Relaxed structures: P42/nmc HgI2(001) on Pm-3m BaSnO3(100)

4 cells of HgI2(001) on 5 of BaSnO3(100), with [010] along [012]; the film is strained by +4.7% and +4.7% in the plane and −6.1% along its normal. The learned potential PET-MAD placed the film on the substrate, for up to three pairs of terminations. DFT then relaxed up to 6 Å on each side of the interface, with the rest of the substrate held and the rest of the film rigid, and the same atoms of each slab alone.

The interface (25 Ba, 16 Hg, 32 I, 75 O and 25 Sn atoms), relaxed in r2SCAN+rVV10:
173
Lattice="4.1233 8.2465 0 -8.2465 4.1233 0 0 0 56" pbc="T T F"
Sn -2.063 2.06 6.822
O -0.001 2.059 6.803
O -6.182 4.122 6.803
O -2.059 4.122 6.803
Sn -6.187 6.184 6.822
O -4.124 6.182 6.803
Sn -2.063 6.184 6.822
O -0.001 6.182 6.803
Sn 2.06 6.184 6.822
O -6.182 8.245 6.803
O -2.059 8.245 6.803
O 2.064 8.245 6.803
O -4.124 10.306 6.803
Sn -2.063 10.307 6.822
O -0.001 10.306 6.803
O -2.062 2.061 8.848
Ba -4.125 4.12 8.794
Ba -0.002 4.12 8.794
O -6.185 6.184 8.848
O -2.062 6.184 8.848
O 2.062 6.184 8.848
Ba -4.125 8.243 8.794
Ba -0.002 8.243 8.794
Ba 4.122 8.243 8.794
O -2.062 10.307 8.848
O -4.123 2.061 10.904
Sn -2.061 2.06 10.91
O 0.001 2.061 10.904
O -6.183 4.122 10.905
O -2.059 4.122 10.905
Sn -6.184 6.183 10.91
O -4.123 6.184 10.904
Sn -2.061 6.183 10.91
O 0.001 6.184 10.904
Sn 2.062 6.183 10.91
O -6.183 8.245 10.905
O -2.059 8.245 10.905
O 2.064 8.245 10.905
O -4.122 10.308 10.904
Sn -2.061 10.306 10.91
Ba 0 0 12.965
O -2.062 2.062 12.965
Ba -4.123 4.123 12.965
Ba 0 4.123 12.965
O -6.185 6.185 12.965
O -2.062 6.185 12.965
O 2.062 6.185 12.965
Ba -4.123 8.246 12.965
Ba 0 8.246 12.965
O -2.062 10.308 12.965
O -4.123 2.062 15.026
Sn -2.062 2.062 15.026
O 0 2.062 15.026
O -6.185 4.123 15.026
O -2.062 4.123 15.026
O 2.062 4.123 15.026
Sn -6.185 6.185 15.026
O -4.123 6.185 15.026
Sn -2.062 6.185 15.026
O 0 6.185 15.026
Sn 2.062 6.185 15.026
O -2.062 8.247 15.026
O 2.062 8.246 15.026
O -4.123 10.308 15.026
Sn -2.062 10.308 15.026
Ba 0 0 17.088
O -2.062 2.062 17.088
Ba -4.123 4.123 17.088
Ba 0 4.123 17.088
O -6.185 6.185 17.088
O -2.062 6.185 17.088
O 2.062 6.185 17.088
Ba -4.123 8.246 17.088
Ba 0 8.246 17.088
O -2.062 10.308 17.088
O -4.123 2.062 19.149
Sn -2.062 2.062 19.149
O 0 2.062 19.149
O -6.185 4.123 19.149
O -2.062 4.123 19.149
O 2.062 4.123 19.149
Sn -6.185 6.185 19.149
O -4.123 6.185 19.149
Sn -2.062 6.185 19.149
O 0 6.185 19.149
Sn 2.062 6.185 19.149
O -2.062 8.247 19.149
O 2.062 8.246 19.149
O -4.123 10.308 19.149
Sn -2.062 10.308 19.149
Ba -0.004 0.002 21.196
O -2.065 2.043 21.204
Ba -4.122 4.126 21.195
Ba 0.001 4.125 21.198
O -6.186 6.177 21.204
O -2.059 6.21 21.208
O 2.088 6.195 21.213
Ba -4.127 8.244 21.196
Ba 0.003 8.244 21.194
O -2.088 10.301 21.204
O -0.003 2.058 23.236
O -2.061 4.126 23.215
O 2.063 4.128 23.233
O -4.13 6.18 23.241
O 0.007 6.207 23.247
O -0.013 10.295 23.225
Sn -2.066 2.061 23.275
O -6.189 4.111 23.261
Sn -6.193 6.178 23.274
Sn -2.063 6.191 23.28
Sn 2.072 6.183 23.293
O 2.074 8.235 23.289
O -2.085 8.266 23.3
O -4.11 10.315 23.349
Sn -2.066 10.313 23.268
Ba -4.071 4.128 25.23
Ba -0.023 4.146 25.21
Ba -4.202 8.142 25.249
Ba -0.009 8.248 25.217
Ba -0.008 0.085 25.267
O -2.068 2.075 25.291
O 2.044 6.106 25.344
O -6.2 6.197 25.297
O -2.067 6.165 25.3
O -1.909 10.395 25.348
I -2.319 9.963 27.681
I 1.838 6.999 27.974
I -4.236 5.78 28.525
I -0.433 2.964 28.585
Hg 1.439 8.593 30.062
Hg -3.373 9.294 30.08
Hg -2.009 4.607 30.21
Hg -6.338 6.168 30.38
I -3.542 2.48 31.533
I -1.273 6.848 31.529
I -7.786 4.199 31.565
I -5.614 8.579 31.665
I -0.352 3.396 34.106
I -4.476 5.458 34.106
I 1.709 7.519 34.106
I -2.414 9.581 34.106
Hg -1.385 1.337 35.766
Hg -5.508 3.399 35.766
Hg 0.677 5.46 35.766
Hg -3.447 7.522 35.766
I -3.445 2.365 37.428
I -7.569 4.426 37.428
I -1.384 6.488 37.428
I -5.507 8.55 37.428
I -0.356 3.406 40.014
I -4.479 5.467 40.014
I 1.705 7.529 40.014
I -2.418 9.59 40.014
Hg -2.423 4.433 41.669
Hg -6.546 6.495 41.669
Hg -0.361 8.556 41.669
Hg -4.484 10.618 41.669
I -3.442 2.37 43.328
I -7.566 4.431 43.328
I -1.381 6.493 43.328
I -5.504 8.555 43.328
I -0.346 3.405 45.893
I -4.469 5.467 45.893
I 1.716 7.528 45.893
I -2.407 9.59 45.893
Hg -1.38 1.344 47.556
Hg -5.503 3.406 47.556
Hg 0.682 5.468 47.556
Hg -3.441 7.529 47.556
I -3.433 2.39 49.212
I -7.557 4.451 49.212
I -1.372 6.513 49.212
I -5.495 8.575 49.212

The strained slab of P42/nmc HgI2(001) alone (16 Hg and 32 I atoms), relaxed in r2SCAN+rVV10:
48
Lattice="4.1233 8.2465 0 -8.2465 4.1233 0 0 0 34.56" pbc="T T F"
I -0.34 3.372 6.787
I -4.467 5.434 6.789
I 1.73 7.492 6.786
I -2.388 9.547 6.787
Hg -2.389 4.436 8.441
Hg -4.439 10.604 8.44
Hg -6.516 6.488 8.455
Hg -0.312 8.551 8.455
I -3.415 2.363 10.109
I -7.54 4.415 10.111
I -1.355 6.483 10.11
I -5.473 8.542 10.108
I -0.328 3.389 12.669
I -4.451 5.451 12.669
I 1.734 7.513 12.669
I -2.389 9.574 12.669
Hg -1.36 1.33 14.328
Hg -5.484 3.392 14.328
Hg 0.701 5.454 14.328
Hg -3.422 7.515 14.328
I -3.421 2.358 15.99
I -7.544 4.42 15.99
I -1.359 6.481 15.99
I -5.482 8.543 15.99
I -0.332 3.399 18.576
I -4.455 5.46 18.576
I 1.73 7.522 18.576
I -2.393 9.584 18.576
Hg -2.398 4.426 20.232
Hg -6.522 6.488 20.232
Hg -0.337 8.55 20.232
Hg -4.46 10.611 20.232
I -3.418 2.363 21.89
I -7.541 4.425 21.89
I -1.356 6.487 21.89
I -5.479 8.548 21.89
I -0.321 3.398 24.455
I -4.444 5.46 24.455
I 1.741 7.522 24.455
I -2.383 9.583 24.455
Hg -1.355 1.338 26.118
Hg -5.478 3.399 26.118
Hg 0.707 5.461 26.118
Hg -3.417 7.523 26.118
I -3.409 2.383 27.774
I -7.532 4.445 27.774
I -1.347 6.506 27.774
I -5.47 8.568 27.774

The interface (25 Ba, 16 Hg, 32 I, 75 O and 25 Sn atoms), relaxed in r2SCAN+rVV10:
173
Lattice="4.1233 8.2465 0 -8.2465 4.1233 0 0 0 56" pbc="T T F"
O -2.065 2.06 6.7
O -6.188 6.183 6.7
O -2.065 6.183 6.7
O 2.059 6.183 6.7
O -2.065 10.307 6.7
Ba -8.245 4.122 6.824
Ba -4.122 4.122 6.824
Ba 0.001 4.122 6.824
Ba -4.122 8.245 6.824
Ba 0.001 8.245 6.824
Sn -2.063 2.059 8.739
Sn -6.186 6.183 8.739
Sn -2.063 6.183 8.739
Sn 2.061 6.183 8.739
Sn -2.063 10.306 8.739
O 0 2.06 8.76
O -6.184 4.122 8.76
O -2.061 4.122 8.76
O -4.123 6.183 8.76
O 0 6.183 8.76
O -6.184 8.245 8.76
O -2.061 8.245 8.76
O 2.062 8.245 8.76
O -4.123 10.307 8.76
O 0 10.307 8.76
O -2.063 2.062 10.809
Ba -4.126 4.12 10.838
Ba -0.003 4.12 10.838
O -6.186 6.185 10.809
O -2.063 6.185 10.809
O 2.061 6.185 10.809
Ba -4.126 8.244 10.838
Ba -0.002 8.244 10.838
Ba 4.121 8.244 10.838
O -2.063 10.309 10.809
O -4.123 2.062 12.873
Sn -2.062 2.062 12.873
O 0 2.062 12.873
O -6.185 4.123 12.873
O -2.062 4.123 12.873
O 2.062 4.123 12.873
Sn -6.185 6.185 12.873
O -4.123 6.185 12.873
Sn -2.062 6.185 12.873
O 0 6.185 12.873
Sn 2.062 6.185 12.873
O -2.062 8.247 12.873
O 2.062 8.246 12.873
O -4.123 10.308 12.873
Sn -2.062 10.308 12.873
Ba 0 0 14.934
O -2.062 2.062 14.934
Ba -4.123 4.123 14.934
Ba 0 4.123 14.934
O -6.185 6.185 14.934
O -2.062 6.185 14.934
O 2.062 6.185 14.934
Ba -4.123 8.246 14.934
Ba 0 8.246 14.934
O -2.062 10.308 14.934
O -4.123 2.062 16.996
Sn -2.062 2.062 16.996
O 0 2.062 16.996
O -6.185 4.123 16.996
O -2.062 4.123 16.996
O 2.062 4.123 16.996
Sn -6.185 6.185 16.996
O -4.123 6.185 16.996
Sn -2.062 6.185 16.996
O 0 6.185 16.996
Sn 2.062 6.185 16.996
O -2.062 8.247 16.996
O 2.062 8.246 16.996
O -4.123 10.308 16.996
Sn -2.062 10.308 16.996
Ba 0 0 19.058
O -2.062 2.062 19.058
Ba -4.123 4.123 19.058
Ba 0 4.123 19.058
O -6.185 6.185 19.058
O -2.062 6.185 19.058
O 2.062 6.185 19.058
Ba -4.123 8.246 19.058
Ba 0 8.246 19.058
O -2.062 10.308 19.058
O -4.122 2.067 21.127
Sn -2.061 2.062 21.118
O 0.001 2.061 21.117
O -6.185 4.124 21.121
O -2.061 4.124 21.126
O 2.063 4.123 21.119
Sn -6.185 6.185 21.111
O -4.123 6.186 21.116
Sn -2.062 6.186 21.117
O -0.001 6.181 21.127
Sn 2.063 6.186 21.108
O -2.058 8.245 21.111
O 2.058 8.249 21.112
O -4.123 10.309 21.104
Sn -2.063 10.308 21.108
Ba 0 0.007 23.214
O -2.041 2.05 23.189
Ba -4.117 4.123 23.22
Ba -0.005 4.124 23.22
O -6.184 6.189 23.174
O -2.084 6.199 23.187
O 2.085 6.203 23.161
Ba -4.122 8.242 23.213
Ba 0.001 8.248 23.217
O -2.082 10.287 23.16
Sn -2.063 2.067 25.222
O -6.174 4.116 25.169
O -2.061 4.125 25.189
O 2.053 4.133 25.18
Sn -6.184 6.186 25.192
Sn -2.059 6.181 25.218
O 0.015 6.183 25.158
Sn 2.066 6.198 25.173
O -2.067 8.244 25.239
O 2.067 8.25 25.237
O -4.122 10.31 25.212
Sn -2.064 10.297 25.173
O -0.014 10.312 25.165
O 0.009 2.053 25.263
O -4.131 6.193 25.262
I -7.115 4.169 28.258
I -5.173 8.28 28.258
I -2.898 2.036 28.391
I -1.115 6.367 28.382
Hg -5.048 3.223 29.918
Hg 0.993 5.14 29.897
Hg -0.831 0.948 30.071
Hg -3.205 7.418 30.071
I 2.075 7.179 31.613
I -1.947 9.402 31.624
I 0.055 3.131 31.657
I -4.045 5.214 31.657
I -3.03 2.111 34.115
I -7.153 4.173 34.115
I -0.968 6.234 34.115
I -5.092 8.296 34.115
Hg -2.001 4.176 35.774
Hg -6.124 6.237 35.774
Hg 0.061 8.299 35.774
Hg -4.062 10.36 35.774
I 0.062 3.142 37.436
I -4.061 5.203 37.436
I 2.124 7.265 37.436
I -2 9.327 37.436
I -3.034 2.121 40.022
I -7.157 4.182 40.022
I -0.972 6.244 40.022
I -5.095 8.306 40.022
Hg -0.977 1.087 41.678
Hg -5.1 3.148 41.678
Hg 1.085 5.21 41.678
Hg -3.039 7.271 41.678
I 0.065 3.147 43.336
I -4.058 5.208 43.336
I 2.127 7.27 43.336
I -1.997 9.332 43.336
I -3.023 2.12 45.901
I -7.147 4.182 45.901
I -0.962 6.243 45.901
I -5.085 8.305 45.901
Hg -1.996 4.183 47.564
Hg -6.119 6.245 47.564
Hg 0.066 8.306 47.564
Hg -4.057 10.368 47.564
I 0.074 3.166 49.22
I -4.049 5.228 49.22
I 2.136 7.29 49.22
I -1.988 9.351 49.22
